Relaxed structures from a DFT study of an interstitial O2 molecule in amorphous In-Zn oxide (In:Zn = 2:1)

They can include metastable forms and reference structures, such as a clean host or a free molecule. Learned potentials proposed many of the starting structures, and made any amorphous part.

A periodic cell (In48O98Zn24, net moment 2 μB), relaxed in r2SCAN:
170
Lattice="13.0532 0 0 0 13.0532 0 0 0 13.0532" pbc="T T T"
O 9.847 8.91 0.221
Zn 4.515 4.553 0.314
O 0.141 7.845 0.322
In 0.92 12.177 0.347
O 6.663 3.706 0.439
O 5.196 6.338 0.542
Zn 10.23 10.834 0.47
O 4.725 11.46 0.567
O 5.239 1.006 0.682
Zn 6.545 10.595 0.743
In 11.06 0.74 0.817
O 9.225 12.728 0.828
Zn 3.414 7.181 0.917
O 11.971 11.82 0.875
O 12.531 4.96 0.997
O 2.618 5.437 1.019
In 7.39 5.54 1.016
O 2.432 0.529 1.091
O 12.93 1.582 1.189
O 9.419 4.662 1.22
O 3.325 8.977 1.459
O 7.917 7.488 1.623
O 3.982 3.172 1.715
Zn 5.883 2.522 1.799
In 13.046 6.924 2.139
In 4.193 12.906 2.092
Zn 7.93 0.023 2.183
Zn 8.845 3.051 2.343
In 12.342 3.303 2.283
Zn 9.679 8.423 2.266
O 10.537 2.056 2.403
O 7.086 11.241 2.413
O 1.2 11.528 2.39
O 10.254 10.373 2.514
O 11.041 7.137 2.694
In 1.011 0.747 2.793
O 7.393 1.816 2.768
In 12.27 10.783 2.835
In 2.649 4.309 2.914
Zn 10.174 5.488 2.909
O 6.477 5.465 3.036
O 0.447 8.886 3.019
In 2.478 9.934 3.057
In 6.712 7.563 3.34
O 1.058 2.909 3.426
O 1.182 5.798 3.425
O 3.973 11.467 3.542
O 3.88 6.555 3.652
O 11.593 4.416 3.834
O 12.286 12.989 3.751
O 8.971 4.276 3.9
O 8.443 8.764 3.892
Zn 5.691 10.633 3.898
O 8.988 12.956 3.934
In 8.761 10.863 3.957
O 2.547 0.821 4.12
Zn 10.635 0.942 4.116
O 5.375 8.785 4.348
O 5.296 0.87 4.45
O 3.382 6.943 4.689
O 3.481 3.916 4.914
In 7.263 4.825 4.899
In 7.317 0.751 4.978
O 12.129 10.338 4.95
O 6.938 11.525 5.03
In 0.011 5.24 5.076
In 0.406 8.689 5.144
O 2.318 9.5 5.063
Zn 10.233 3.706 5.309
Zn 4.815 2.553 5.351
O 7.055 6.847 5.404
Zn 12.841 12.185 5.406
In 3.699 12.747 5.421
In 1.822 2.322 5.458
O 10.104 1.828 5.768
O 6.694 2.998 5.9
In 8.656 8.183 5.876
O 0.562 6.928 6.102
O 9.242 10.361 6.09
In 5.345 7.948 6.345
O 1.519 12.142 6.289
O 1.215 4.112 6.426
O 11.589 4.591 6.448
O 0.169 1.644 6.632
O 3.498 1.568 6.616
O 8.79 4.861 6.608
O 10.49 7.781 6.601
O 4.489 11.313 6.653
In 11.199 10.04 6.845
In 3 5.074 6.87
In 7.39 10.999 6.942
O 7.93 0.111 6.969
In 2.417 10.279 7.019
O 11.596 12.27 7.028
O 4.881 5.988 7.128
O 7.114 8.848 7.255
O 0.327 9.424 7.333
In 10.053 0.593 7.47
In 10.421 5.894 7.615
O 3.884 8.811 7.586
In 7.781 3.501 7.719
In 12.585 3.282 7.762
In 0.47 0.015 7.925
Zn 0.65 7.406 8.036
O 2.216 6.238 8.47
O 3.585 3.793 8.61
In 3.585 1.738 8.724
O 8.862 2.039 8.683
In 4.677 11.597 8.719
Zn 5.194 5.054 8.841
O 2.635 11.497 8.779
O 5.265 0.581 8.867
O 12.002 6.794 8.871
O 10.905 9.818 8.862
O 6.808 11.319 8.936
In 7.358 0.465 9.03
O 10.914 4.218 8.975
Zn 7.548 7.941 8.971
O 9.028 6.682 9.144
O 1.676 1.132 9.331
O 11.801 1.441 9.286
O 6.597 3.913 9.333
In 3.527 7.772 9.33
Zn 12.998 9.817 9.372
O 9.374 12.63 9.402
O 0.632 3.857 9.457
O 0.034 11.75 9.549
O 1.609 8.655 9.638
In 10.567 8.03 9.926
O 5.791 8.195 9.864
Zn 9.521 10.751 9.851
In 2.484 4.756 10.194
In 10.216 2.716 10.308
In 12.272 5.294 10.342
O 4.274 5.984 10.321
O 8.535 9.139 10.31
In 1.973 12.324 10.553
In 11.565 12.724 10.605
In 6.61 10.026 10.72
Zn 8.849 5.656 10.84
O 4.693 10.98 10.816
In 0.374 2.255 10.862
O 12.222 8.817 11.01
O 7.052 1.071 11.113
O 3.535 0.564 11.299
O 8.729 3.8 11.272
O 1.05 5.944 11.3
In 6.695 3.205 11.406
O 11.801 3.588 11.602
O 10.717 6.336 11.577
In 1.146 8.084 11.582
O 10.254 11.402 11.589
O 0.317 0.307 11.705
O 4.597 3.422 11.731
In 5.489 7.126 11.7
O 10.424 1.143 11.816
In 8.715 12.933 11.85
O 3.358 8.071 11.861
O 1.857 3.303 11.952
O 7.529 6.469 12.005
In 5.36 12.811 11.952
O 1.837 10.844 12.102
O 7.149 11.588 12.101
O 6.293 9.04 12.618
In 3.698 9.986 12.619
Zn 11.418 8.03 12.675
In 3.349 2.037 12.846
Zn 8.136 8.203 12.789
Zn 10.81 4.738 12.934
Zn 1.1 4.864 12.975

A periodic cell (In48O98Zn24, net moment 2 μB), relaxed in HSE06:
170
Lattice="13.0532 0 0 0 13.0532 0 0 0 13.0532" pbc="T T T"
O 9.866 8.906 0.218
Zn 4.518 4.556 0.317
O 0.151 7.8 0.308
In 0.901 12.216 0.348
O 6.688 3.707 0.445
O 5.202 6.341 0.518
Zn 10.24 10.83 0.466
O 4.738 11.43 0.523
O 5.233 0.975 0.669
Zn 6.557 10.591 0.718
In 11.044 0.735 0.817
O 9.221 12.718 0.803
Zn 3.421 7.199 0.888
O 11.967 11.829 0.882
O 12.538 4.915 0.998
O 2.623 5.438 1.029
In 7.389 5.545 1.022
O 2.425 0.543 1.093
O 12.917 1.542 1.219
O 9.415 4.652 1.219
O 3.311 9.004 1.473
O 7.929 7.484 1.63
O 3.979 3.166 1.698
Zn 5.888 2.497 1.769
In 4.166 12.835 1.993
In -0.001 6.933 2.138
Zn 7.939 -0.001 2.173
In 12.35 3.278 2.287
Zn 9.708 8.412 2.261
O 10.534 2.041 2.398
Zn 8.837 3.04 2.359
O 7.087 11.214 2.41
O 1.19 11.547 2.38
O 10.264 10.369 2.527
O 11.057 7.111 2.685
In 1.013 0.735 2.812
O 7.386 1.784 2.762
In 2.642 4.291 2.9
Zn 10.196 5.453 2.897
In 12.263 10.809 2.85
O 6.511 5.485 3.049
O 0.429 8.909 3.015
In 2.455 9.961 3.046
O 1.069 2.897 3.413
O 1.173 5.786 3.403
In 6.75 7.558 3.356
O 3.98 11.501 3.517
O 3.841 6.614 3.659
O 11.607 4.382 3.836
O 12.29 12.976 3.771
O 8.979 4.264 3.914
O 8.472 8.745 3.905
Zn 5.678 10.621 3.889
O 8.978 12.922 3.938
In 8.755 10.836 3.952
Zn 10.624 0.925 4.113
O 2.49 0.81 4.184
O 5.407 8.765 4.355
O 5.319 0.901 4.549
O 3.339 6.969 4.679
O 3.474 3.936 4.905
In 7.29 4.838 4.907
In 7.311 0.673 4.975
O 2.285 9.577 5.047
O 12.119 10.345 4.968
O 6.936 11.484 5.044
In 0.006 5.254 5.054
In 0.407 8.727 5.136
Zn 10.238 3.694 5.325
Zn 4.828 2.595 5.401
O 7.077 6.846 5.424
Zn 12.832 12.187 5.439
In 3.717 12.791 5.42
In 1.806 2.334 5.469
O 10.113 1.812 5.77
In 8.663 8.186 5.886
O 6.663 3.108 5.96
O 0.493 6.959 6.053
O 9.25 10.358 6.091
In 5.368 7.95 6.349
O 1.217 4.14 6.399
O 11.594 4.62 6.438
O 1.474 12.169 6.369
O 3.48 1.608 6.624
O 8.81 4.861 6.631
O 10.469 7.793 6.645
O 0.163 1.684 6.664
O 4.427 11.354 6.658
In 3.018 5.053 6.862
In 11.2 10.043 6.857
O 7.922 0.101 6.965
In 2.413 10.319 7.015
In 7.421 10.987 6.952
O 11.561 12.284 7.054
O 4.857 6.019 7.153
O 7.126 8.847 7.254
O 0.337 9.419 7.344
In 10.019 0.596 7.468
O 3.88 8.816 7.538
In 10.422 5.893 7.615
In 12.595 3.333 7.742
In 7.777 3.534 7.744
In 0.409 0.055 7.957
Zn 0.632 7.397 7.993
O 2.201 6.229 8.424
O 3.579 3.794 8.617
In 3.576 1.744 8.711
O 8.844 2.04 8.669
In 4.67 11.606 8.719
O 2.655 11.425 8.833
O 5.251 0.588 8.868
Zn 5.182 5.059 8.863
O 12.005 6.767 8.868
O 10.92 9.82 8.864
O 6.779 11.317 8.909
In 7.341 0.464 9.024
O 10.926 4.194 8.959
Zn 7.561 7.949 8.98
O 9.049 6.689 9.157
O 1.69 1.124 9.332
O 11.808 1.412 9.322
In 3.526 7.756 9.252
O 0.629 3.854 9.444
O 6.613 3.958 9.357
Zn 13.038 9.82 9.377
O 9.317 12.635 9.416
O 0.04 11.759 9.566
O 1.639 8.623 9.658
In 10.589 8.027 9.893
O 5.785 8.19 9.859
Zn 9.544 10.757 9.854
In 2.458 4.776 10.16
In 10.224 2.701 10.297
In 12.255 5.275 10.338
O 4.231 6.013 10.315
O 8.532 9.159 10.292
In 1.981 12.335 10.549
In 11.594 12.733 10.64
In 6.609 10.024 10.71
In 0.383 2.263 10.849
O 4.711 10.977 10.816
Zn 8.854 5.654 10.852
O 12.238 8.781 10.99
O 7.053 1.071 11.104
O 8.741 3.785 11.249
O 3.543 0.553 11.315
O 1.033 5.912 11.287
In 6.715 3.203 11.416
O 11.805 3.573 11.582
O 10.726 6.318 11.573
In 1.149 8.025 11.568
O 10.279 11.417 11.579
O 0.328 0.331 11.706
O 4.631 3.41 11.748
In 5.487 7.138 11.69
O 10.419 1.143 11.824
In 8.723 12.93 11.823
O 1.874 3.295 11.929
O 3.339 8.063 11.928
In 5.371 12.804 11.925
O 7.522 6.459 12.007
O 1.843 10.905 12.121
O 7.158 11.594 12.076
O 6.328 9.032 12.596
In 3.661 9.989 12.608
Zn 11.426 8.009 12.654
In 3.365 2.04 12.829
Zn 8.149 8.186 12.794
Zn 10.823 4.726 12.938
Zn 1.115 4.849 12.977

A periodic cell (In48O98Zn24, charge -1, net moment 1 μB), relaxed in r2SCAN:
170
Lattice="13.0532 0 0 0 13.0532 0 0 0 13.0532" pbc="T T T"
O 9.853 8.886 0.191
Zn 4.389 4.63 0.348
O 0.162 7.852 0.279
In 0.959 12.233 0.385
O 7.019 3.53 0.543
Zn 10.245 10.816 0.46
O 5.229 6.333 0.572
O 4.749 11.496 0.611
O 5.266 1.041 0.711
Zn 6.559 10.585 0.703
In 11.086 0.745 0.798
O 9.261 12.711 0.802
O 11.99 11.822 0.86
O 12.567 4.967 0.974
O 2.617 5.491 1.035
In 7.403 5.517 0.975
Zn 3.428 7.239 0.985
O 2.487 0.567 1.172
O 12.97 1.557 1.204
O 9.482 4.736 1.193
O 3.382 9.03 1.549
O 7.905 7.472 1.598
Zn 5.908 2.569 1.828
O 4.032 3.254 1.78
In 0.001 6.954 2.107
Zn 7.978 0.016 2.158
Zn 8.816 3.073 2.216
In 4.268 12.965 2.18
O 10.545 2.088 2.339
In 12.413 3.31 2.262
Zn 9.659 8.39 2.259
O 7.148 11.236 2.339
O 1.214 11.551 2.413
O 10.275 10.339 2.494
O 11.061 7.147 2.716
In 1.047 0.772 2.841
O 7.414 1.782 2.813
In 12.278 10.812 2.829
Zn 10.209 5.479 2.894
In 2.75 4.469 3.024
O 6.509 5.398 2.976
O 0.449 8.923 2.997
In 2.497 9.956 3.128
In 6.622 7.51 3.276
O 1.139 2.953 3.423
O 1.16 5.863 3.436
O 3.987 11.473 3.587
Zn 5.753 10.647 3.743
O 8.987 4.247 3.85
O 11.611 4.379 3.81
O 3.938 6.352 3.801
O 12.306 13.001 3.771
O 8.396 8.744 3.86
O 9.053 12.93 3.893
In 8.795 10.84 3.951
Zn 10.647 0.968 4.056
O 2.502 0.761 4.24
O 5.368 8.843 4.231
O 5.263 0.838 4.347
In 7.283 4.8 4.847
In 7.329 0.748 4.887
O 6.971 11.575 4.887
O 3.513 3.825 5.011
O 12.08 10.344 4.959
In 13.051 5.241 5.055
O 3.64 6.657 5.052
In 0.35 8.687 5.1
O 2.24 9.558 5.133
Zn 10.229 3.68 5.263
Zn 4.843 2.469 5.366
O 6.941 6.811 5.356
Zn 12.827 12.178 5.434
In 1.86 2.334 5.495
In 3.737 12.68 5.469
O 10.085 1.81 5.728
O 6.693 2.986 5.878
In 8.52 8.199 5.857
O 0.347 6.963 6.097
O 9.128 10.377 6.104
In 5.194 7.97 6.193
O 1.217 4.15 6.411
O 11.547 4.597 6.413
O 1.486 12.124 6.373
O 3.548 1.494 6.647
O 0.175 1.669 6.638
O 8.747 4.851 6.583
O 10.356 7.804 6.604
O 4.882 11.476 6.704
In 3.059 5.127 6.779
In 11.088 10.02 6.829
In 7.13 11.029 6.849
O 7.84 0.127 6.934
O 11.557 12.269 7.036
In 2.211 10.236 7.141
O 6.971 8.853 7.196
In 9.957 0.536 7.393
O 0.222 9.402 7.376
O 4.8 6.215 7.462
O 3.873 8.984 7.527
In 10.371 5.901 7.574
In 12.58 3.323 7.724
In 7.764 3.482 7.709
In 0.406 0.069 7.966
Zn 0.584 7.392 8.018
O 2.142 6.22 8.38
O 8.871 2.019 8.648
O 3.584 3.792 8.592
In 3.608 1.732 8.735
O 11.939 6.788 8.845
O 2.657 11.527 8.773
In 4.683 11.549 8.77
O 10.903 4.205 8.94
Zn 7.472 7.948 8.901
O 10.863 9.826 8.86
In 7.341 0.448 9.033
O 5.246 0.549 9.025
Zn 5.198 4.998 8.956
O 6.833 11.3 8.957
O 8.964 6.678 9.103
In 3.607 7.672 9.098
O 11.869 1.42 9.33
O 1.698 1.135 9.35
O 6.592 3.827 9.358
O 0.602 3.857 9.441
Zn 12.954 9.8 9.381
O 9.361 12.641 9.394
O 1.705 8.643 9.59
O 0.056 11.734 9.56
Zn 9.456 10.758 9.81
In 10.513 8.031 9.905
O 5.741 8.19 9.862
In 2.412 4.794 10.1
In 10.241 2.686 10.271
In 12.231 5.299 10.32
O 8.506 9.115 10.276
O 4.192 5.982 10.363
In 1.991 12.331 10.567
In 11.583 12.701 10.621
In 6.594 10.012 10.717
Zn 8.819 5.66 10.797
In 0.401 2.258 10.865
O 4.678 10.977 10.867
O 12.254 8.774 10.954
O 7.088 1.065 11.133
O 8.78 3.806 11.231
O 1.016 5.946 11.264
O 3.521 0.575 11.376
In 6.781 3.176 11.49
O 10.692 6.354 11.537
In 1.207 8.075 11.535
O 11.81 3.588 11.586
O 10.256 11.371 11.562
O 0.333 0.312 11.721
In 5.421 7.143 11.713
O 10.44 1.132 11.803
In 8.732 12.913 11.834
O 1.908 3.32 11.937
O 4.723 3.444 11.882
O 7.481 6.439 11.97
O 3.344 8.065 12.039
In 5.366 12.827 11.975
O 1.847 10.88 12.134
O 7.151 11.582 12.08
Zn 11.442 8.042 12.635
O 6.301 9.023 12.608
In 3.689 10.017 12.691
Zn 8.136 8.167 12.767
In 3.388 2.061 12.905
Zn 10.839 4.743 12.908
Zn 1.135 4.887 12.953

A periodic cell (In48O98Zn24, charge -1, net moment 1 μB), relaxed in HSE06:
170
Lattice="13.0532 0 0 0 13.0532 0 0 0 13.0532" pbc="T T T"
O 9.867 8.892 0.192
Zn 4.414 4.622 0.348
O 0.165 7.815 0.276
In 0.932 12.262 0.386
O 6.953 3.568 0.516
O 5.232 6.341 0.546
Zn 10.249 10.819 0.459
O 4.762 11.455 0.542
O 5.259 1.004 0.693
Zn 6.58 10.585 0.665
In 11.07 0.739 0.805
O 9.254 12.706 0.777
O 11.982 11.827 0.872
O 12.569 4.919 0.98
O 2.629 5.487 1.043
In 7.406 5.517 0.984
Zn 3.45 7.245 0.979
O 2.473 0.573 1.159
O 12.959 1.511 1.245
O 9.468 4.698 1.196
O 3.351 9.054 1.534
O 7.925 7.464 1.603
Zn 5.907 2.536 1.804
O 4.025 3.239 1.761
In 4.227 12.863 2.036
In 0.005 6.96 2.113
Zn 7.983 13.043 2.149
O 10.554 2.067 2.349
Zn 8.829 3.058 2.269
In 12.432 3.283 2.276
Zn 9.687 8.388 2.257
O 7.142 11.212 2.326
O 1.208 11.561 2.401
O 10.284 10.342 2.514
O 11.07 7.117 2.69
O 7.415 1.758 2.8
In 12.273 10.831 2.848
In 1.059 0.751 2.866
Zn 10.23 5.441 2.882
In 2.745 4.443 3.011
O 6.55 5.422 2.993
O 0.434 8.938 3.006
In 2.479 9.977 3.106
In 6.671 7.51 3.29
O 1.156 2.923 3.418
O 1.143 5.831 3.407
O 4.008 11.51 3.545
Zn 5.749 10.626 3.726
O 11.626 4.345 3.816
O 3.895 6.344 3.8
O 12.313 12.975 3.792
O 8.995 4.245 3.88
O 8.425 8.732 3.873
O 9.044 12.9 3.893
In 8.79 10.82 3.955
Zn 10.646 0.943 4.061
O 5.396 8.818 4.228
O 2.45 0.724 4.316
O 5.318 0.896 4.477
In 7.343 0.697 4.887
In 7.307 4.826 4.869
O 6.963 11.542 4.89
O 3.493 3.828 5.009
In 13.048 5.254 5.037
O 3.629 6.651 5.031
O 12.067 10.341 4.983
In 0.366 8.727 5.108
O 2.222 9.641 5.105
Zn 10.238 3.673 5.289
Zn 4.865 2.53 5.449
O 6.966 6.823 5.372
In 3.817 12.739 5.449
In 1.857 2.336 5.513
Zn 12.815 12.173 5.472
O 10.075 1.795 5.724
In 8.521 8.212 5.871
O 6.668 3.117 5.957
O 0.32 6.985 6.05
O 9.119 10.377 6.109
In 5.197 7.953 6.185
O 1.216 4.172 6.388
O 11.556 4.63 6.409
O 1.419 12.135 6.464
O 8.775 4.867 6.612
O 10.336 7.823 6.641
O 3.534 1.521 6.668
O 0.172 1.708 6.678
O 4.837 11.475 6.708
In 3.058 5.134 6.764
In 11.077 10.024 6.835
In 7.114 11.017 6.849
O 7.83 0.118 6.927
In 2.23 10.278 7.128
O 11.511 12.286 7.061
O 6.963 8.855 7.19
In 9.922 0.543 7.39
O 4.792 6.202 7.433
O 0.259 9.39 7.382
O 3.831 8.937 7.472
In 10.378 5.91 7.578
In 12.603 3.38 7.708
In 7.77 3.533 7.746
In 0.348 0.101 7.999
Zn 0.575 7.389 7.98
O 2.138 6.225 8.355
O 8.855 2.027 8.634
O 3.568 3.799 8.599
In 3.587 1.749 8.735
O 11.945 6.769 8.845
O 2.676 11.469 8.822
In 4.68 11.596 8.773
O 10.92 4.186 8.93
Zn 7.483 7.957 8.901
O 10.888 9.827 8.857
O 6.801 11.311 8.932
In 7.329 0.455 9.022
O 5.24 0.584 9.011
Zn 5.174 5.011 8.953
O 8.986 6.688 9.118
In 3.591 7.682 9.078
O 1.701 1.13 9.359
O 11.872 1.395 9.376
O 0.604 3.86 9.437
O 6.602 3.888 9.378
Zn 12.989 9.802 9.387
O 9.303 12.654 9.413
O 1.717 8.623 9.63
O 0.058 11.742 9.583
Zn 9.489 10.771 9.807
In 10.53 8.031 9.879
O 5.74 8.188 9.855
In 2.399 4.816 10.077
O 8.51 9.14 10.241
In 10.247 2.677 10.265
In 12.218 5.286 10.321
O 4.167 6.011 10.351
In 1.99 12.343 10.565
In 6.598 10.012 10.696
In 11.615 12.712 10.667
Zn 8.826 5.654 10.811
In 0.402 2.269 10.857
O 12.255 8.744 10.943
O 4.699 10.977 10.855
O 7.083 1.069 11.123
O 8.778 3.786 11.206
O 1.004 5.917 11.262
O 3.532 0.562 11.379
In 6.776 3.18 11.478
O 10.7 6.335 11.54
In 1.2 8.022 11.536
O 11.809 3.578 11.569
O 10.278 11.389 11.552
O 0.341 0.336 11.73
In 5.431 7.15 11.699
O 10.436 1.137 11.819
In 8.74 12.918 11.803
O 1.905 3.304 11.934
O 4.719 3.431 11.868
In 5.381 12.823 11.933
O 7.484 6.432 11.976
O 3.338 8.064 12.049
O 7.163 11.591 12.045
O 1.851 10.935 12.149
Zn 11.442 8.021 12.621
O 6.337 9.017 12.576
In 3.655 10.012 12.652
Zn 8.148 8.152 12.776
In 3.394 2.063 12.882
Zn 10.848 4.726 12.919
Zn 1.148 4.871 12.964

A periodic cell (In48O98Zn24, charge -2), relaxed in r2SCAN:
170
Lattice="13.0532 0 0 0 13.0532 0 0 0 13.0532" pbc="T T T"
O 9.807 8.899 0.18
Zn 4.349 4.669 0.33
O 0.117 7.883 0.255
In 0.976 12.244 0.378
O 7.099 3.466 0.51
Zn 10.237 10.822 0.451
O 5.238 6.357 0.641
O 4.723 11.454 0.617
O 5.302 1.011 0.709
Zn 6.549 10.581 0.701
In 11.095 0.752 0.788
O 11.995 11.828 0.84
O 9.267 12.719 0.796
O 12.596 4.971 0.937
In 7.442 5.464 0.939
O 2.643 5.5 1.061
O 2.509 0.569 1.185
O 12.984 1.558 1.192
O 9.519 4.717 1.176
O 3.309 8.939 1.48
O 7.926 7.422 1.586
Zn 3.663 7.094 1.725
Zn 5.926 2.585 1.797
O 4.053 3.239 1.753
Zn 7.977 0.023 2.146
In 0.012 6.962 2.074
Zn 8.833 3.059 2.208
In 12.451 3.326 2.245
Zn 9.653 8.386 2.249
In 4.296 12.968 2.19
O 10.566 2.083 2.336
O 7.149 11.247 2.325
O 1.22 11.547 2.39
O 10.278 10.34 2.476
O 11.063 7.142 2.677
In 1.054 0.778 2.838
O 7.415 1.78 2.814
In 12.284 10.81 2.808
O 6.58 5.3 2.916
Zn 10.221 5.47 2.885
In 2.794 4.473 3.045
O 0.467 8.919 2.981
In 2.509 9.955 3.078
In 6.611 7.426 3.236
O 1.159 2.944 3.415
O 1.131 5.84 3.392
O 4.007 6.275 3.629
O 3.995 11.454 3.565
Zn 5.759 10.611 3.72
O 9.013 4.23 3.845
O 11.626 4.37 3.794
O 8.38 8.747 3.825
O 12.322 12.985 3.768
In 8.787 10.834 3.936
O 9.05 12.92 3.888
Zn 10.659 0.949 4.042
O 5.358 8.802 4.138
O 2.469 0.736 4.269
O 5.243 0.807 4.315
In 7.286 4.756 4.826
In 7.317 0.739 4.872
O 3.473 6.778 4.936
O 12.075 10.341 4.921
O 6.948 11.562 4.876
O 3.524 3.786 4.989
In 0.003 5.268 5.032
In 0.393 8.704 5.089
O 2.229 9.676 5.1
Zn 10.25 3.665 5.25
O 6.959 6.776 5.278
Zn 4.849 2.442 5.358
Zn 12.86 12.146 5.429
In 1.881 2.356 5.501
In 3.715 12.649 5.462
O 10.102 1.798 5.708
O 6.715 2.922 5.845
In 8.482 8.186 5.821
O 0.327 6.983 6.094
In 5.094 7.845 6.092
O 9.109 10.364 6.087
O 1.247 4.204 6.388
O 11.547 4.621 6.387
O 1.483 12.137 6.425
O 3.566 1.471 6.637
O 0.187 1.713 6.643
O 8.735 4.828 6.577
In 3.095 5.266 6.624
O 10.316 7.796 6.586
O 4.833 11.43 6.711
In 11.079 10 6.783
In 7.093 10.987 6.831
O 7.828 0.105 6.915
O 11.552 12.274 7.011
O 6.909 8.815 7.134
In 2.223 10.223 7.147
O 4.959 6.033 7.283
O 0.198 9.436 7.309
In 9.939 0.52 7.359
O 3.807 8.855 7.504
In 10.354 5.899 7.558
In 12.613 3.383 7.697
In 7.736 3.472 7.7
In 0.364 0.103 7.967
Zn 0.604 7.408 8.013
O 2.233 6.287 8.344
O 8.88 2.016 8.618
O 3.562 3.798 8.571
In 3.614 1.764 8.717
O 11.931 6.793 8.825
O 10.854 9.831 8.819
O 2.676 11.428 8.828
In 4.691 11.588 8.78
O 10.92 4.209 8.916
Zn 5.18 4.995 8.896
Zn 7.433 7.939 8.851
O 6.834 11.295 8.935
In 7.347 0.444 9.014
O 5.251 0.571 9.002
O 8.942 6.677 9.083
O 1.714 1.123 9.34
O 11.895 1.419 9.345
O 6.537 3.757 9.332
In 3.555 7.806 9.276
Zn 12.904 9.821 9.342
O 0.609 3.881 9.431
O 9.363 12.647 9.379
O 1.536 8.644 9.527
O 0.048 11.747 9.554
Zn 9.461 10.767 9.787
In 10.489 8.036 9.871
O 5.756 8.188 9.87
In 2.418 4.847 10.023
In 10.253 2.688 10.242
O 8.505 9.123 10.226
In 12.23 5.315 10.312
O 4.227 5.968 10.342
In 1.99 12.331 10.56
In 11.59 12.712 10.632
In 6.602 10 10.711
Zn 8.801 5.672 10.786
In 0.427 2.274 10.854
O 4.711 11.003 10.864
O 12.185 8.799 10.951
O 7.086 1.045 11.115
O 8.77 3.809 11.167
O 1.027 5.976 11.241
O 3.522 0.57 11.392
In 6.781 3.162 11.459
O 10.673 6.348 11.523
In 1.161 8.118 11.525
O 10.253 11.377 11.55
O 11.814 3.59 11.559
O 3.368 8.212 11.608
O 0.346 0.322 11.719
O 10.435 1.142 11.796
In 5.362 7.143 11.753
In 8.73 12.915 11.827
O 1.919 3.327 11.94
O 4.745 3.455 11.911
O 7.444 6.421 11.964
In 5.365 12.806 11.987
O 1.847 10.87 12.132
O 7.165 11.564 12.086
Zn 11.391 8.048 12.617
O 6.276 9.015 12.614
In 3.69 9.966 12.668
Zn 8.099 8.146 12.779
In 3.402 2.069 12.914
Zn 10.874 4.742 12.895
Zn 1.195 4.923 12.94
